Relaxed structures: P63/mmc BaAgP(10-10) on I-42d AgInTe2(001)

2 cells of BaAgP(10-10) on 2 of AgInTe2(001), with [1-210] along [110]; the film is strained by +3.6% and +2.5% in the plane and −1.6% along its normal. The learned potential PET-MAD placed the film on the substrate, for up to three pairs of terminations. DFT then relaxed up to 6 Å on each side of the interface, with the rest of the substrate held and the rest of the film rigid, and the same atoms of each slab alone.

The interface (38 Ag, 24 Ba, 14 In, 24 P and 28 Te atoms), relaxed in r2SCAN+rVV10:
128
Lattice="6.4964 6.4964 0 -6.4964 6.4964 0 0 0 60.48" pbc="T T F"
Te -1.902 5.431 7.408
Te 4.595 5.431 7.408
Ag -2.347 3.596 9.272
Ag -2.347 10.092 9.272
In -0.509 6.089 9.569
In 5.988 6.089 9.569
Te 1.646 4.731 10.713
Te 1.646 11.228 10.713
Te -1.735 8.142 11.031
Te 4.761 8.142 11.031
In 0.046 3.262 12.501
Ag -3.434 6.338 12.47
Ag 3.062 6.338 12.47
In 0.046 9.759 12.501
Te -1.624 4.9 14.065
Te 4.872 4.9 14.065
Te -4.872 8.093 14.065
Te 1.624 8.093 14.065
Ag 0 0 15.652
In -3.248 3.248 15.652
In 3.248 3.248 15.652
Ag 0 6.496 15.652
Te -1.596 1.624 17.238
Te 1.596 4.872 17.238
Te -1.596 8.12 17.238
Te 1.596 11.369 17.238
Ag 0 3.248 18.824
In -3.248 6.496 18.824
In 3.248 6.496 18.824
Ag 0 9.745 18.824
Te 1.624 1.652 20.411
Te -1.624 4.845 20.411
Te 1.624 8.148 20.411
Te -1.624 11.341 20.411
In 0 0 21.997
Ag -3.248 3.248 21.997
Ag 3.248 3.248 21.997
In 0 6.496 21.997
Te -4.845 4.872 23.583
Te 1.652 4.872 23.583
Te -1.652 8.12 23.583
Te 4.845 8.12 23.583
Ag 3.239 6.523 25.129
In 0.02 3.259 25.187
Ag -3.297 6.529 25.163
In 0.016 9.781 25.199
Te 4.631 4.721 26.731
Te -1.791 4.777 26.724
Te 1.545 7.989 26.741
Te 1.682 1.7 26.848
Ag -0.793 7.073 28.036
Ag 0.106 12.679 27.966
In 3.37 9.374 28.414
In -2.502 9.026 28.675
Ag -0.09 2.382 28.903
Te 0.875 5.016 29.33
Ag 4.056 5.887 29.405
Te 1.709 11.218 29.703
P 4.643 8.056 30.345
P 2.804 4.007 30.585
Ba 1.718 7.704 31.611
Ba -1.644 4.54 31.682
Ba -4.496 7.595 31.712
Ba -0.944 10.861 31.956
Ag 2.046 4.377 33.088
P -1.319 7.702 33.079
Ag 5.107 7.766 33.078
P 1.969 10.932 33.367
P 0.32 2.833 34.183
P 3.557 6.1 34.238
Ag -2.879 6.125 34.388
Ag 0.335 9.211 34.418
Ba 0.333 6.068 35.63
Ba -2.914 9.314 35.63
Ba 3.581 9.316 35.63
Ba 0.334 12.562 35.63
Ag 0.332 2.819 36.904
P -2.913 6.066 36.916
Ag 3.58 6.067 36.904
P 0.336 9.314 36.916
P 1.959 4.442 38.168
Ag -1.291 7.692 38.179
P 5.207 7.69 38.168
Ag 1.958 10.94 38.179
Ba -1.291 4.444 39.453
Ba -4.538 7.69 39.452
Ba 1.957 7.692 39.453
Ba -1.29 10.938 39.452
Ag 1.956 4.443 40.726
P -1.289 7.69 40.738
Ag 5.204 7.691 40.726
P 1.96 10.938 40.738
P 0.335 2.817 41.99
Ag -2.915 6.068 42.001
P 3.583 6.066 41.99
Ag 0.334 9.316 42.001
Ba 0.333 6.068 43.275
Ba -2.914 9.314 43.274
Ba 3.581 9.316 43.275
Ba 0.334 12.562 43.274
Ag 0.332 2.819 44.548
Ag 3.58 6.067 44.548
P -2.913 6.066 44.56
P 0.336 9.314 44.56
P 1.959 4.442 45.812
Ag -1.291 7.692 45.823
P 5.207 7.69 45.812
Ag 1.958 10.94 45.823
Ba -1.291 4.444 47.097
Ba -4.538 7.69 47.096
Ba 1.957 7.692 47.097
Ba -1.29 10.938 47.096
Ag 1.961 4.445 48.359
P -1.29 7.691 48.406
Ag 5.21 7.694 48.359
P 1.958 10.939 48.406
Ag -2.919 6.067 49.647
Ag 0.329 9.315 49.647
P 0.337 2.821 49.691
P 3.585 6.069 49.691
Ba 0.349 6.056 50.865
Ba -2.931 9.322 50.862
Ba 3.597 9.305 50.865
Ba 0.317 12.57 50.862
P -2.902 6.063 52.192
P 0.346 9.311 52.192
Ag -1.288 7.695 53.079
Ag 1.961 10.943 53.079

The strained slab of P63/mmc BaAgP(10-10) alone (24 Ag, 24 Ba and 24 P atoms), relaxed in r2SCAN+rVV10:
72
Lattice="6.4964 6.4964 0 -6.4964 6.4964 0 0 0 38.4" pbc="T T F"
Ag 0.325 2.856 7.518
Ag 3.572 6.104 7.518
P 1.951 4.476 8.374
P 5.201 7.723 8.374
Ba -1.321 4.494 9.695
Ba -4.531 7.702 9.692
Ba 1.926 7.742 9.696
Ba -1.283 10.952 9.691
Ag 1.946 4.477 10.91
P -1.301 7.724 10.885
Ag 5.195 7.725 10.911
P 1.947 10.972 10.885
P 0.322 2.853 12.163
Ag -2.926 6.101 12.199
P 3.571 6.101 12.163
Ag 0.322 9.349 12.199
Ba 0.321 6.102 13.465
Ba -2.926 9.348 13.465
Ba 3.569 9.35 13.465
Ba 0.322 12.596 13.465
Ag 0.32 2.853 14.739
Ag 3.568 6.101 14.739
P -2.925 6.1 14.751
P 0.324 9.348 14.751
P 1.947 4.476 16.003
Ag -1.303 7.726 16.014
P 5.195 7.724 16.003
Ag 1.946 10.974 16.014
Ba -1.303 4.478 17.287
Ba -4.55 7.724 17.287
Ba 1.945 7.726 17.287
Ba -1.302 10.972 17.287
Ag 1.944 4.477 18.561
P -1.301 7.724 18.573
Ag 5.192 7.725 18.561
P 1.948 10.972 18.573
P 0.323 2.851 19.825
Ag -2.927 6.102 19.836
P 3.571 6.1 19.825
Ag 0.321 9.35 19.836
Ba 0.321 6.102 21.11
Ba -2.926 9.348 21.109
Ba 3.569 9.35 21.11
Ba 0.322 12.596 21.109
Ag 0.32 2.853 22.383
P -2.925 6.1 22.395
Ag 3.568 6.101 22.383
P 0.324 9.348 22.395
P 1.947 4.476 23.647
P 5.195 7.724 23.647
Ag -1.303 7.726 23.658
Ag 1.945 10.974 23.658
Ba -1.303 4.478 24.932
Ba -4.55 7.724 24.931
Ba 1.945 7.726 24.932
Ba -1.302 10.972 24.931
Ag 1.949 4.479 26.194
P -1.302 7.725 26.241
Ag 5.197 7.727 26.194
P 1.946 10.973 26.241
P 0.324 2.855 27.526
Ag -2.932 6.101 27.482
P 3.573 6.103 27.526
Ag 0.317 9.349 27.482
Ba 0.337 6.09 28.7
Ba 3.585 9.338 28.7
Ba -2.943 9.356 28.697
Ba 0.305 12.604 28.697
P -2.914 6.097 30.027
P 0.334 9.345 30.027
Ag -1.3 7.729 30.914
Ag 1.949 10.977 30.914
